Relaxed structures from a DFT study of interstitial H at the Σ11 (113)[1-10] symmetric tilt grain boundary in L12 Al3Sc

They can include metastable forms and reference structures, such as a clean host or a free molecule. Learned potentials proposed many of the starting structures, and made any amorphous part.

A periodic cell (Al132HSc44), relaxed in r2SCAN with the first 24 atoms held:
177
Lattice="11.5587 0 0 -2.8897 9.5839 0 0 0 27.6791" pbc="T T T"
Al 4.335 4.705 0
Al 10.114 4.705 0
Sc 1.445 4.833 0
Sc 7.224 4.833 0
Al 0.033 9.565 0
Al 2.856 9.565 0
Al 5.812 9.565 0
Al 8.636 9.565 0
Al -0.01 2.573 1.354
Al 2.9 2.573 1.354
Al 5.769 2.573 1.354
Al 8.679 2.573 1.354
Al 1.445 7.404 1.386
Al 7.224 7.404 1.386
Sc -1.445 7.397 1.471
Sc 4.335 7.397 1.471
Sc -1.445 7.397 26.208
Sc 4.335 7.397 26.208
Al -0.01 2.573 26.325
Al 2.9 2.573 26.325
Al 5.769 2.573 26.325
Al 8.679 2.573 26.325
Al 1.445 7.404 26.293
Al 7.224 7.404 26.293
Sc 4.334 0.412 2.614
Sc 10.113 0.412 2.614
Al 1.445 0.466 2.557
Al 7.224 0.466 2.557
Al 0.008 5.19 2.551
Al 2.882 5.19 2.551
Al 5.787 5.189 2.552
Al 8.662 5.19 2.551
Sc 1.445 3.049 3.832
Al 4.335 3.05 3.807
Sc 7.225 3.048 3.832
Al 10.114 3.05 3.807
Al 0.003 7.845 3.849
Al 2.887 7.845 3.851
Al 5.782 7.844 3.85
Al 8.665 7.846 3.85
Sc -1.445 5.663 5.035
Al 1.444 5.667 5.046
Sc 4.335 5.66 5.038
Al 7.224 5.668 5.047
Al 0.001 0.876 5.064
Al 2.887 0.876 5.064
Al 5.782 0.875 5.064
Al 8.666 0.875 5.065
Al -0.003 3.496 6.299
Al 2.891 3.494 6.299
Al 5.779 3.494 6.3
Al 8.671 3.495 6.299
Al -1.445 8.275 6.309
Sc 1.444 8.281 6.302
Al 4.335 8.273 6.309
Sc 7.223 8.282 6.303
Sc 1.442 1.312 7.525
Al 4.334 1.316 7.519
Sc 7.227 1.309 7.526
Al 10.113 1.318 7.522
Al -0.005 6.1 7.53
Al 2.891 6.097 7.531
Al 5.778 6.097 7.532
Al 8.671 6.1 7.531
Al 1.441 3.926 8.782
Sc 4.333 3.929 8.791
Al 7.226 3.925 8.783
Sc 10.113 3.932 8.791
Al 0.001 8.714 8.764
Al 2.888 8.712 8.765
Al 5.783 8.717 8.768
Al 8.665 8.717 8.768
Al 0.001 1.75 9.981
Al 2.87 1.747 9.965
Al 5.794 1.744 9.963
Al 8.666 1.751 9.983
Al -1.446 6.545 10.025
Sc 1.445 6.54 10.001
Al 4.335 6.54 10.027
Sc 7.222 6.545 10.003
Sc -1.444 9.185 11.22
Sc 4.332 9.184 11.223
Al 0.004 4.404 11.278
Al 2.884 4.409 11.29
Al 5.789 4.408 11.28
Al 8.666 4.407 11.278
Al 1.442 9.114 11.267
Al 7.222 9.132 11.276
Sc 4.33 2.179 12.326
Al 7.235 2.199 12.446
Sc 10.117 2.202 12.366
Al 1.441 2.196 12.45
Al -0.016 7.024 12.482
Al 2.886 7.029 12.485
Al 5.772 7.023 12.484
Al 8.678 7.026 12.483
Al 0.032 0.032 13.839
Al 2.851 0.024 13.838
Al 5.816 0.032 13.839
Al 8.632 0.037 13.837
H 4.616 3.207 13.839
Sc 1.415 4.781 13.839
Sc 7.248 4.788 13.838
Al -1.448 4.896 13.837
Al 4.306 4.916 13.837
Al 1.436 2.194 15.223
Al 7.231 2.198 15.23
Al -0.017 7.023 15.195
Al 2.886 7.029 15.192
Al 5.771 7.023 15.192
Al 8.678 7.026 15.194
Sc 10.113 2.202 15.311
Sc 4.327 2.178 15.352
Al 0.004 4.403 16.399
Al 2.882 4.409 16.387
Al 5.789 4.407 16.398
Al 8.664 4.407 16.4
Al 1.44 9.112 16.409
Al 7.221 9.131 16.4
Sc -1.446 9.185 16.457
Sc 4.33 9.184 16.454
Al 4.334 6.54 17.65
Al -0.002 1.75 17.696
Al 2.868 1.746 17.714
Al 5.792 1.744 17.714
Al 8.665 1.75 17.695
Al -1.447 6.546 17.653
Sc 1.444 6.539 17.676
Sc 7.222 6.544 17.674
Al 1.44 3.926 18.896
Sc 4.332 3.929 18.887
Al 7.225 3.925 18.895
Sc 10.113 3.932 18.886
Al -0.002 8.713 18.913
Al 2.886 8.712 18.912
Al 5.781 8.716 18.909
Al 8.663 8.717 18.909
Al -0.005 6.1 20.148
Al 2.89 6.096 20.146
Al 5.777 6.096 20.145
Al 8.67 6.099 20.147
Sc 1.44 1.312 20.153
Al 4.333 1.317 20.159
Sc 7.226 1.309 20.152
Al 10.112 1.318 20.156
Al -0.004 3.496 21.379
Al 2.89 3.494 21.379
Al 5.778 3.494 21.378
Al 8.67 3.495 21.379
Al -1.447 8.274 21.368
Sc 1.443 8.281 21.376
Al 4.334 8.273 21.368
Sc 7.222 8.281 21.375
Al 0.001 0.876 22.614
Al 2.887 0.876 22.614
Al 5.782 0.875 22.614
Al 8.666 0.876 22.614
Sc -1.446 5.663 22.643
Al 1.444 5.667 22.632
Sc 4.333 5.66 22.64
Al 7.223 5.667 22.631
Sc 1.444 3.049 23.846
Sc 7.224 3.049 23.846
Al 0.002 7.846 23.828
Al 2.887 7.844 23.828
Al 5.781 7.845 23.827
Al 8.666 7.845 23.828
Al 4.334 3.049 23.871
Al 10.113 3.05 23.872
Sc 4.335 0.412 25.065
Sc 10.114 0.412 25.065
Al 1.445 0.467 25.123
Al 7.224 0.466 25.123
Al 0.008 5.189 25.127
Al 2.88 5.191 25.127
Al 5.787 5.189 25.127
Al 8.66 5.191 25.128

A periodic cell (Al132HSc44), relaxed in r2SCAN with the first 24 atoms held:
177
Lattice="11.5587 0 0 -2.8897 9.5839 0 0 0 27.6791" pbc="T T T"
Al 4.335 4.705 0
Al 10.114 4.705 0
Sc 1.445 4.833 0
Sc 7.224 4.833 0
Al 0.033 9.565 0
Al 2.856 9.565 0
Al 5.812 9.565 0
Al 8.636 9.565 0
Al -0.01 2.573 1.354
Al 2.9 2.573 1.354
Al 5.769 2.573 1.354
Al 8.679 2.573 1.354
Al 1.445 7.404 1.386
Al 7.224 7.404 1.386
Sc -1.445 7.397 1.471
Sc 4.335 7.397 1.471
Sc -1.445 7.397 26.208
Sc 4.335 7.397 26.208
Al -0.01 2.573 26.325
Al 2.9 2.573 26.325
Al 5.769 2.573 26.325
Al 8.679 2.573 26.325
Al 1.445 7.404 26.293
Al 7.224 7.404 26.293
Sc 4.334 0.412 2.615
Sc 10.114 0.412 2.614
Al 1.445 0.466 2.557
Al 7.224 0.466 2.557
Al 0.008 5.189 2.552
Al 2.883 5.19 2.552
Al 5.787 5.189 2.553
Al 8.662 5.19 2.552
Sc 1.446 3.048 3.833
Sc 7.224 3.048 3.833
Al 10.114 3.05 3.807
Al 4.335 3.051 3.808
Al 0.003 7.844 3.85
Al 2.887 7.844 3.852
Al 5.782 7.844 3.851
Al 8.666 7.845 3.851
Sc -1.445 5.662 5.038
Al 1.445 5.667 5.048
Sc 4.335 5.661 5.04
Al 7.225 5.668 5.047
Al 0.004 0.875 5.064
Al 2.887 0.875 5.066
Al 5.783 0.875 5.065
Al 8.665 0.875 5.065
Al -0.001 3.494 6.3
Al 2.891 3.494 6.301
Al 5.778 3.494 6.303
Al 8.67 3.495 6.3
Al -1.444 8.274 6.311
Sc 1.446 8.28 6.304
Al 4.336 8.274 6.312
Sc 7.225 8.282 6.303
Sc 1.445 1.31 7.526
Al 4.334 1.317 7.521
Sc 7.226 1.31 7.528
Al 10.113 1.317 7.519
Al -0.002 6.098 7.533
Al 2.891 6.095 7.534
Al 5.778 6.099 7.534
Al 8.67 6.1 7.532
Al 1.442 3.921 8.789
Sc 4.333 3.929 8.798
Al 7.223 3.926 8.785
Sc 10.11 3.931 8.788
Al 0.005 8.717 8.767
Al 2.89 8.714 8.768
Al 5.787 8.716 8.768
Al 8.668 8.718 8.769
Al -0.004 1.746 9.975
Al 2.887 1.741 9.972
Al 5.787 1.739 9.975
Al 8.667 1.748 9.98
Al -1.445 6.544 10.02
Sc 1.447 6.544 10.005
Al 4.338 6.541 10.028
Sc 7.226 6.546 10.003
Sc -1.435 9.183 11.229
Sc 4.342 9.178 11.22
Al -0.004 4.405 11.274
Al 2.887 4.401 11.288
Al 5.79 4.404 11.284
Al 8.66 4.406 11.279
Al 1.45 9.117 11.29
Al 7.228 9.128 11.28
Al 1.404 2.216 12.394
Sc 4.337 2.182 12.351
Sc 10.101 2.202 12.361
Al 7.224 2.189 12.45
Al -0.01 6.99 12.477
Al 2.906 7.008 12.484
Al 5.776 7.018 12.485
Al 8.684 7.021 12.485
Al 8.647 0.027 13.837
Al 0.063 0.053 13.839
H 3.173 1.734 13.835
Sc 1.436 4.755 13.839
Sc 7.227 4.764 13.839
Al -1.45 4.88 13.837
Al 4.337 4.88 13.837
Al -0.024 9.508 13.837
Al 2.971 9.574 13.839
Al 7.215 2.188 15.226
Al -0.012 6.989 15.199
Al 2.905 7.008 15.193
Al 5.774 7.018 15.191
Al 8.683 7.021 15.192
Al 1.395 2.216 15.282
Sc 4.329 2.182 15.325
Sc 10.093 2.202 15.316
Al -0.006 4.404 16.403
Al 2.883 4.402 16.39
Al 5.789 4.403 16.392
Al 8.656 4.406 16.399
Al 1.448 9.116 16.386
Al 7.226 9.127 16.396
Sc -1.437 9.184 16.448
Sc 4.339 9.178 16.457
Al 4.336 6.541 17.649
Al -0.008 1.747 17.702
Al 2.884 1.74 17.706
Al 5.783 1.739 17.701
Al 8.663 1.747 17.698
Al -1.447 6.544 17.658
Sc 1.445 6.544 17.672
Sc 7.224 6.545 17.674
Al 1.439 3.921 18.888
Sc 4.331 3.929 18.88
Al 7.221 3.926 18.892
Sc 10.108 3.931 18.889
Al 0.001 8.716 18.91
Al 2.887 8.714 18.91
Al 5.783 8.715 18.909
Al 8.666 8.718 18.908
Sc 7.224 1.31 20.149
Al -0.003 6.098 20.145
Al 2.889 6.095 20.144
Al 5.776 6.098 20.143
Al 8.668 6.099 20.147
Sc 1.443 1.31 20.152
Al 4.332 1.317 20.157
Al 10.112 1.318 20.159
Al -0.002 3.495 21.377
Al 2.889 3.494 21.377
Al 5.776 3.494 21.375
Al 8.668 3.495 21.379
Al -1.446 8.274 21.366
Sc 1.444 8.28 21.374
Al 4.334 8.273 21.366
Sc 7.223 8.282 21.375
Al 0.003 0.875 22.614
Al 2.887 0.875 22.613
Al 5.782 0.875 22.613
Al 8.665 0.875 22.614
Sc -1.446 5.662 22.64
Al 1.444 5.667 22.631
Sc 4.333 5.661 22.639
Al 7.223 5.667 22.631
Sc 1.444 3.049 23.846
Sc 7.223 3.049 23.845
Al 0.002 7.845 23.827
Al 2.887 7.844 23.827
Al 5.781 7.845 23.827
Al 8.667 7.845 23.828
Al 4.333 3.05 23.87
Al 10.113 3.049 23.871
Sc 4.335 0.411 25.064
Sc 10.114 0.412 25.064
Al 1.445 0.466 25.124
Al 7.224 0.467 25.123
Al 0.008 5.189 25.126
Al 2.88 5.191 25.126
Al 5.787 5.189 25.125
Al 8.659 5.191 25.127

A periodic cell (Al132HSc44), relaxed in r2SCAN with the first 24 atoms held:
177
Lattice="11.5587 0 0 -2.8897 9.5839 0 0 0 27.6791" pbc="T T T"
Al 4.335 4.705 0
Al 10.114 4.705 0
Sc 1.445 4.833 0
Sc 7.224 4.833 0
Al 0.033 9.565 0
Al 2.856 9.565 0
Al 5.812 9.565 0
Al 8.636 9.565 0
Al -0.01 2.573 1.354
Al 2.9 2.573 1.354
Al 5.769 2.573 1.354
Al 8.679 2.573 1.354
Al 1.445 7.404 1.386
Al 7.224 7.404 1.386
Sc -1.445 7.397 1.471
Sc 4.335 7.397 1.471
Sc -1.445 7.397 26.208
Sc 4.335 7.397 26.208
Al -0.01 2.573 26.325
Al 2.9 2.573 26.325
Al 5.769 2.573 26.325
Al 8.679 2.573 26.325
Al 1.445 7.404 26.293
Al 7.224 7.404 26.293
Sc 4.334 0.412 2.614
Sc 10.113 0.412 2.614
Al 1.445 0.466 2.556
Al 7.224 0.466 2.556
Al 0.008 5.189 2.552
Al 2.883 5.19 2.551
Al 5.787 5.19 2.552
Al 8.662 5.19 2.552
Sc 1.445 3.048 3.832
Sc 7.225 3.049 3.833
Al 4.335 3.051 3.807
Al 10.114 3.051 3.807
Al 0.003 7.844 3.849
Al 2.887 7.845 3.85
Al 5.783 7.844 3.85
Al 8.666 7.845 3.85
Sc -1.445 5.662 5.038
Al 1.445 5.667 5.046
Sc 4.336 5.662 5.038
Al 7.225 5.668 5.047
Al 0.003 0.876 5.064
Al 2.886 0.875 5.065
Al 5.783 0.876 5.064
Al 8.666 0.876 5.065
Al -0.001 3.494 6.3
Al 2.892 3.494 6.299
Al 5.779 3.494 6.3
Al 8.67 3.495 6.301
Al -1.445 8.275 6.308
Sc 1.445 8.28 6.299
Al 4.335 8.275 6.308
Sc 7.224 8.283 6.301
Sc 1.444 1.31 7.526
Al 4.335 1.317 7.519
Sc 7.226 1.311 7.526
Al 10.113 1.317 7.521
Al -0.002 6.098 7.53
Al 2.892 6.098 7.529
Al 5.778 6.099 7.533
Al 8.67 6.099 7.533
Al 1.445 3.923 8.783
Sc 4.334 3.932 8.79
Al 7.224 3.925 8.786
Sc 10.113 3.931 8.795
Al 0.003 8.714 8.761
Al 2.887 8.713 8.762
Al 5.783 8.717 8.767
Al 8.665 8.716 8.767
Al 0.003 1.747 9.98
Al 2.887 1.745 9.97
Al 5.784 1.746 9.97
Al 8.666 1.749 9.982
Al -1.445 6.542 10.023
Sc 1.446 6.537 9.997
Al 4.334 6.54 10.025
Sc 7.223 6.545 10.005
Al 1.445 9.109 11.238
Sc -1.44 9.184 11.221
Sc 4.33 9.184 11.222
Al 0.008 4.402 11.281
Al 2.889 4.398 11.284
Al 5.78 4.402 11.286
Al 8.661 4.406 11.282
Al 7.223 9.128 11.272
Sc 4.336 2.166 12.348
Al 1.435 2.192 12.444
Al 7.238 2.194 12.445
Sc 10.115 2.203 12.361
Al -0.004 7.009 12.478
Al 2.896 7.005 12.479
Al 5.764 7.019 12.484
Al 8.681 7.022 12.484
Al 8.684 0.035 13.837
Al 11.54 0.034 13.839
H 4.334 0.91 13.838
Sc 1.444 4.755 13.838
Sc 7.224 4.763 13.839
Al -1.444 4.889 13.837
Al 4.332 4.863 13.837
Al -0.196 9.538 13.837
Al 3.082 9.539 13.839
Al 1.428 2.191 15.231
Al 7.231 2.194 15.231
Al -0.006 7.008 15.199
Al 2.895 7.005 15.198
Al 5.762 7.018 15.192
Al 8.681 7.022 15.193
Sc 4.33 2.164 15.33
Sc 10.109 2.203 15.316
Al 0.007 4.401 16.396
Al 2.887 4.398 16.393
Al 5.779 4.4 16.391
Al 8.658 4.406 16.396
Al 1.444 9.107 16.437
Al 7.221 9.127 16.403
Sc -1.442 9.184 16.456
Sc 4.328 9.184 16.455
Al 0 1.748 17.697
Al 2.884 1.743 17.708
Al 5.781 1.746 17.707
Al 8.664 1.748 17.697
Al -1.446 6.542 17.654
Sc 1.444 6.536 17.68
Al 4.333 6.54 17.653
Sc 7.221 6.544 17.672
Al 1.444 3.923 18.894
Sc 4.333 3.931 18.887
Al 7.222 3.925 18.891
Sc 10.112 3.93 18.883
Al 0 8.713 18.916
Al 2.885 8.714 18.916
Al 5.78 8.716 18.91
Al 8.663 8.716 18.91
Al -0.003 6.097 20.148
Al 2.89 6.097 20.148
Al 5.777 6.099 20.145
Al 8.668 6.098 20.145
Sc 1.442 1.31 20.152
Al 4.334 1.317 20.159
Sc 7.225 1.311 20.151
Al 10.112 1.318 20.157
Al -0.002 3.495 21.377
Al 2.89 3.494 21.379
Al 5.777 3.495 21.378
Al 8.669 3.496 21.377
Al -1.447 8.274 21.369
Sc 1.443 8.28 21.379
Al 4.334 8.274 21.369
Sc 7.223 8.282 21.376
Al 0.002 0.876 22.614
Al 2.886 0.876 22.614
Al 5.782 0.876 22.614
Al 8.666 0.876 22.614
Sc -1.446 5.662 22.64
Al 1.444 5.666 22.632
Sc 4.334 5.662 22.64
Al 7.223 5.667 22.631
Sc 1.444 3.048 23.846
Sc 7.224 3.049 23.846
Al 0.002 7.845 23.828
Al 2.887 7.844 23.829
Al 5.782 7.845 23.828
Al 8.666 7.844 23.828
Al 4.334 3.05 23.871
Al 10.113 3.05 23.871
Sc 4.334 0.411 25.064
Sc 10.114 0.412 25.064
Al 1.445 0.466 25.124
Al 7.224 0.467 25.124
Al 0.008 5.189 25.126
Al 2.881 5.191 25.127
Al 5.787 5.189 25.126
Al 8.66 5.191 25.127

A periodic cell (Al132HSc44), relaxed in r2SCAN with the first 24 atoms held:
177
Lattice="11.5587 0 0 -2.8897 9.5839 0 0 0 27.6791" pbc="T T T"
Al 4.335 4.705 0
Al 10.114 4.705 0
Sc 1.445 4.833 0
Sc 7.224 4.833 0
Al 0.033 9.565 0
Al 2.856 9.565 0
Al 5.812 9.565 0
Al 8.636 9.565 0
Al -0.01 2.573 1.354
Al 2.9 2.573 1.354
Al 5.769 2.573 1.354
Al 8.679 2.573 1.354
Al 1.445 7.404 1.386
Al 7.224 7.404 1.386
Sc -1.445 7.397 1.471
Sc 4.335 7.397 1.471
Sc -1.445 7.397 26.208
Sc 4.335 7.397 26.208
Al -0.01 2.573 26.325
Al 2.9 2.573 26.325
Al 5.769 2.573 26.325
Al 8.679 2.573 26.325
Al 1.445 7.404 26.293
Al 7.224 7.404 26.293
Sc 4.334 0.411 2.615
Sc 10.114 0.411 2.615
Al 1.445 0.465 2.558
Al 7.225 0.465 2.557
Al 0.008 5.188 2.552
Al 2.883 5.189 2.552
Al 5.787 5.188 2.552
Al 8.662 5.189 2.552
Sc 1.445 3.047 3.834
Al 4.335 3.048 3.808
Sc 7.225 3.047 3.834
Al 10.115 3.049 3.808
Al 0.003 7.843 3.851
Al 2.887 7.843 3.851
Al 5.783 7.843 3.85
Al 8.666 7.844 3.851
Sc -1.444 5.66 5.039
Al 1.445 5.665 5.046
Sc 4.335 5.658 5.039
Al 7.225 5.665 5.046
Al 0.003 0.874 5.067
Al 2.886 0.873 5.067
Al 5.783 0.873 5.065
Al 8.667 0.874 5.067
Al -0.001 3.492 6.304
Al 2.89 3.49 6.301
Al 5.779 3.489 6.301
Al 8.672 3.492 6.305
Al -1.445 8.272 6.311
Sc 1.444 8.279 6.301
Al 4.335 8.272 6.311
Sc 7.225 8.278 6.301
Sc 1.445 1.306 7.535
Al 4.336 1.309 7.524
Sc 7.225 1.308 7.527
Al 10.112 1.313 7.527
Al 0 6.096 7.533
Al 2.891 6.093 7.53
Al 5.777 6.093 7.53
Al 8.669 6.096 7.533
Al 1.446 3.923 8.787
Sc 4.335 3.915 8.787
Al 7.223 3.918 8.789
Sc 10.114 3.929 8.799
Al 0.005 8.714 8.768
Al 2.889 8.715 8.764
Al 5.783 8.716 8.764
Al 8.663 8.714 8.769
Al 0.003 1.747 9.986
Al 2.887 1.744 9.986
Al 5.786 1.735 9.987
Al 8.663 1.739 9.989
Al -1.445 6.541 10.022
Sc 1.452 6.547 10.008
Al 4.335 6.516 9.98
Sc 7.216 6.546 10.008
Sc -1.445 9.182 11.22
Al 0.013 4.403 11.284
Al 2.895 4.396 11.281
Al 5.776 4.392 11.281
Al 8.655 4.399 11.283
Al 1.435 9.129 11.278
Sc 4.335 9.132 11.25
Al 7.234 9.132 11.28
Sc 4.335 2.19 12.368
Al 7.225 2.179 12.449
Sc 10.115 2.2 12.37
Al 1.447 2.188 12.455
Al -0.042 7.015 12.485
Al 2.774 6.987 12.489
Al 5.895 6.988 12.489
Al 8.711 7.016 12.486
H 4.335 7.842 12.716
Al 0.034 0.03 13.842
Al 2.852 0.027 13.842
Sc 1.445 4.758 13.844
Sc 7.223 4.76 13.841
Al -1.445 4.888 13.841
Al 5.793 0.068 13.875
Al 8.654 0.071 13.873
Al 4.334 4.864 13.851
Al 1.439 2.19 15.23
Al 7.221 2.201 15.237
Al -0.012 7.022 15.195
Al 2.894 7.02 15.197
Al 5.773 7.02 15.197
Al 8.678 7.022 15.195
Sc 4.324 2.207 15.318
Sc 10.115 2.21 15.318
Al 0.008 4.407 16.398
Al 2.88 4.408 16.399
Al 5.784 4.406 16.397
Al 8.659 4.409 16.398
Al 1.44 9.133 16.402
Al 7.225 9.133 16.401
Sc 4.333 9.182 16.447
Sc -1.447 9.183 16.458
Al 4.333 6.545 17.649
Al 0 1.751 17.696
Al 2.884 1.75 17.697
Al 5.781 1.752 17.696
Al 8.663 1.751 17.696
Al -1.446 6.546 17.652
Sc 1.444 6.548 17.674
Sc 7.222 6.548 17.673
Al 1.443 3.929 18.893
Sc 4.332 3.933 18.883
Al 7.222 3.928 18.892
Sc 10.113 3.933 18.883
Al 0.001 8.719 18.91
Al 2.887 8.72 18.907
Al 5.778 8.719 18.907
Al 8.664 8.719 18.909
Sc 1.444 1.313 20.147
Sc 7.223 1.314 20.148
Al -0.003 6.101 20.145
Al 2.889 6.101 20.145
Al 5.777 6.1 20.144
Al 8.669 6.1 20.145
Al 4.333 1.32 20.156
Al 10.113 1.32 20.155
Al -0.002 3.497 21.376
Al 2.89 3.496 21.377
Al 5.777 3.497 21.376
Al 8.67 3.497 21.376
Al -1.446 8.277 21.367
Sc 1.444 8.283 21.374
Al 4.333 8.276 21.365
Sc 7.222 8.283 21.374
Al 0.002 0.877 22.612
Al 2.887 0.878 22.612
Al 5.782 0.878 22.611
Al 8.666 0.877 22.611
Sc -1.446 5.663 22.639
Al 1.444 5.668 22.629
Sc 4.334 5.663 22.638
Al 7.223 5.668 22.629
Sc 1.444 3.05 23.845
Sc 7.224 3.05 23.845
Al 0.002 7.846 23.827
Al 2.887 7.845 23.827
Al 5.781 7.846 23.826
Al 8.666 7.845 23.827
Al 4.334 3.051 23.87
Al 10.113 3.051 23.87
Sc 4.335 0.412 25.063
Sc 10.114 0.412 25.063
Al 1.445 0.467 25.122
Al 7.224 0.467 25.122
Al 0.008 5.19 25.125
Al 2.88 5.191 25.126
Al 5.787 5.19 25.125
Al 8.66 5.191 25.126

A periodic cell (Al132HSc44), relaxed in r2SCAN with the first 24 atoms held:
177
Lattice="11.5587 0 0 -2.8897 9.5839 0 0 0 27.6791" pbc="T T T"
Al 4.335 4.705 0
Al 10.114 4.705 0
Sc 1.445 4.833 0
Sc 7.224 4.833 0
Al 0.033 9.565 0
Al 2.856 9.565 0
Al 5.812 9.565 0
Al 8.636 9.565 0
Al -0.01 2.573 1.354
Al 2.9 2.573 1.354
Al 5.769 2.573 1.354
Al 8.679 2.573 1.354
Al 1.445 7.404 1.386
Al 7.224 7.404 1.386
Sc -1.445 7.397 1.471
Sc 4.335 7.397 1.471
Sc -1.445 7.397 26.208
Sc 4.335 7.397 26.208
Al -0.01 2.573 26.325
Al 2.9 2.573 26.325
Al 5.769 2.573 26.325
Al 8.679 2.573 26.325
Al 1.445 7.404 26.293
Al 7.224 7.404 26.293
Sc 4.338 0.413 2.615
Sc 10.117 0.413 2.615
Al 1.449 0.467 2.556
Al 7.228 0.467 2.557
Al 0.012 5.191 2.552
Al 2.886 5.191 2.552
Al 5.791 5.191 2.552
Al 8.665 5.191 2.553
Sc 1.452 3.051 3.832
Al 4.342 3.053 3.807
Sc 7.231 3.051 3.832
Al 10.121 3.053 3.807
Al 5.787 7.846 3.849
Al 0.01 7.847 3.85
Al 2.893 7.848 3.852
Al 8.672 7.847 3.851
Sc -1.435 5.666 5.04
Al 1.454 5.672 5.047
Sc 4.344 5.665 5.038
Al 7.233 5.67 5.047
Al 0.011 0.879 5.064
Al 2.896 0.879 5.064
Al 5.791 0.879 5.066
Al 8.672 0.878 5.065
Al 0.011 3.5 6.297
Al 2.905 3.5 6.301
Al 5.792 3.498 6.3
Al 8.682 3.497 6.301
Al -1.434 8.279 6.311
Sc 1.454 8.287 6.304
Al 4.345 8.278 6.309
Sc 7.235 8.284 6.3
Sc 1.463 1.316 7.519
Al 4.35 1.322 7.522
Sc 7.238 1.313 7.532
Al 10.128 1.322 7.518
Al 0.01 6.108 7.535
Al 2.904 6.103 7.532
Al 5.792 6.101 7.531
Al 8.684 6.104 7.532
Al 1.464 3.933 8.784
Sc 4.357 3.934 8.795
Al 7.245 3.925 8.787
Sc 10.128 3.943 8.79
Al 0.014 8.729 8.778
Al 2.898 8.72 8.769
Al 5.797 8.718 8.764
Al 8.682 8.719 8.768
Al 0.015 1.764 9.919
Al 8.695 1.748 9.99
Al 2.908 1.756 9.982
Al 5.809 1.75 9.982
Al 4.354 6.548 10.021
Sc 7.242 6.536 10.001
Al -1.431 6.554 10.039
Sc 1.459 6.551 10.003
Al 7.203 9.1 11.243
Sc 4.341 9.179 11.219
Al 0.034 4.414 11.276
Al 2.935 4.438 11.281
Al 5.824 4.399 11.28
Al 8.705 4.391 11.3
Al 1.454 9.128 11.278
Sc -1.464 9.225 11.257
H 0.402 0.971 12.449
Sc 10.24 2.149 12.363
Sc 4.399 2.192 12.363
Al 1.594 2.316 12.424
Al 7.3 2.176 12.468
Al -0.007 7.028 12.485
Al 2.908 7.023 12.487
Al 5.777 7.013 12.484
Al 8.68 7.016 12.497
Al 5.82 0.018 13.843
Al 8.642 0.007 13.836
Sc 1.442 4.772 13.842
Sc 7.221 4.75 13.844
Al -1.448 4.879 13.841
Al 4.335 4.883 13.841
Al 2.888 0.002 13.859
Al 8.651 9.518 13.959
Al 1.385 2.186 15.211
Al 7.177 2.182 15.235
Al -0.022 7.009 15.196
Al 2.89 7.019 15.195
Al 5.762 7.01 15.197
Al 8.667 6.987 15.216
Sc 4.297 2.196 15.31
Sc 10.057 2.178 15.323
Al -0.018 4.392 16.393
Al 2.857 4.398 16.396
Al 5.766 4.393 16.396
Al 8.638 4.392 16.403
Al 1.431 9.122 16.399
Al 7.2 9.114 16.435
Sc -1.46 9.174 16.458
Sc 4.323 9.173 16.46
Al -0.019 1.743 17.695
Al 2.862 1.744 17.69
Al 5.758 1.74 17.692
Al 8.642 1.74 17.706
Al -1.46 6.534 17.656
Sc 1.43 6.538 17.674
Al 4.317 6.535 17.653
Sc 7.206 6.531 17.685
Al 1.425 3.92 18.892
Sc 4.315 3.923 18.881
Al 7.204 3.918 18.896
Sc 10.095 3.925 18.886
Al -0.011 8.711 18.909
Al 2.872 8.71 18.912
Al 5.764 8.707 18.917
Al 8.65 8.71 18.914
Sc 1.43 1.306 20.146
Sc 7.207 1.305 20.149
Al -0.015 6.093 20.146
Al 2.877 6.093 20.146
Al 5.762 6.092 20.148
Al 8.656 6.091 20.15
Al 4.318 1.313 20.154
Al 10.098 1.312 20.158
Al -0.014 3.49 21.377
Al 2.878 3.49 21.376
Al 5.765 3.49 21.377
Al 8.658 3.49 21.38
Al -1.456 8.271 21.368
Sc 1.433 8.277 21.375
Al 4.322 8.27 21.37
Sc 7.212 8.276 21.378
Al -0.006 0.873 22.613
Al 2.878 0.873 22.612
Al 5.773 0.873 22.613
Al 8.658 0.873 22.613
Sc -1.454 5.659 22.64
Al 1.435 5.664 22.63
Sc 4.324 5.658 22.64
Al 7.214 5.663 22.632
Sc 1.438 3.047 23.845
Sc 7.217 3.046 23.846
Al -0.004 7.843 23.827
Al 2.881 7.843 23.828
Al 5.775 7.843 23.828
Al 8.661 7.843 23.829
Al 4.328 3.047 23.871
Al 10.107 3.048 23.871
Sc 4.33 0.411 25.064
Sc 10.11 0.411 25.064
Al 1.441 0.466 25.123
Al 7.22 0.466 25.123
Al 0.004 5.188 25.126
Al 2.877 5.19 25.127
Al 5.783 5.188 25.126
Al 8.656 5.19 25.127
